Crystal record: La8Sb3As2S3 (C2/m)

La8Sb3As2S3 was derived from La8As5S3 (R-3m; itself a constructed crystal) by replacing 60% of the As by Sb in an ordered pattern.

We optimised the atoms and lattice with plane-wave r2SCAN in our DFT code, keeping the symmetry. For comparison we relaxed it with the hybrid HSE06 (our DFT code) and PBEsol (our DFT code).

Computing times, on virtual CPUs of a shared AMD EPYC server
Method | k-points | One run
r2SCAN (our DFT code) | 4×4×4 | 95 s on 2 CPUs
PBEsol (our DFT code) | 4×4×4 | 1.7 min on 1 CPU
r2SCAN+D3(BJ)-ATM (our DFT code) | 4×4×4 | 87 s on 1 CPU
MS1 (VASP) | 4×4×4 | not given
HSE06 (our DFT code) | 4×4×4 | 72 s on 8 CPUs
One run is the wall time to compute the 16-atom cell from scratch, at fixed geometry with those k-points, plus any analysis of its bands, orbitals and charges, which differs between methods.

The formation energy's elemental references include the S8 molecule. HSE06 tends to make a metal's bands too wide and its moments too large, so a GGA is often nearer to measurement. The density of states is a broadened average over interpolated bands, and can be 20% or more from the value at the Fermi level itself.

The crystal is monoclinic (C2/m). Its primitive cell in extended XYZ format, in Å:
16
Lattice="4.4186 2.5483 7.1862 -4.4248 2.5547 7.1877 0.0024 -5.1008 7.1862" pbc="T T T"
S -0.003 2.551 7.187
S -2.211 -1.273 7.187
S 2.211 -1.276 7.186
Sb 0 0 0
Sb -0.002 0.001 10.78
Sb -2.212 1.277 3.594
As 0.001 -2.55 3.593
As 2.209 1.274 3.593
La 0.054 -0.031 5.41
La -0.058 0.033 16.15
La 2.212 -1.277 12.572
La -2.216 1.28 8.988
La -0.057 2.523 12.618
La 0.053 -2.521 8.942
La -2.213 -1.212 12.618
La 2.21 1.214 8.942

At 0 K, the machine-learned potential MACE-MPA-0 finds no imaginary vibration at the zone centre. Its r2SCAN energy of mixing from La8As5S3 and La8Sb5S3 in the R-3m structure is +31 meV/atom.

Property | r2SCAN | HSE06 | PBEsol
Formation energy (eV/atom) | −1.918 | −1.873 | −1.651
Volume per atom (Å³) | 30.40 | 30.02 | 29.06
Bulk modulus (GPa) | 66 | 67 | 69
Density of states within 0.4 eV of E_F (states/eV per atom) | 0.37 | 0.30 | 0.38

It has no band gap in r2SCAN. It has none in HSE06 either. r2SCAN-L in the program VASP has no result, as it failed a test of convergence.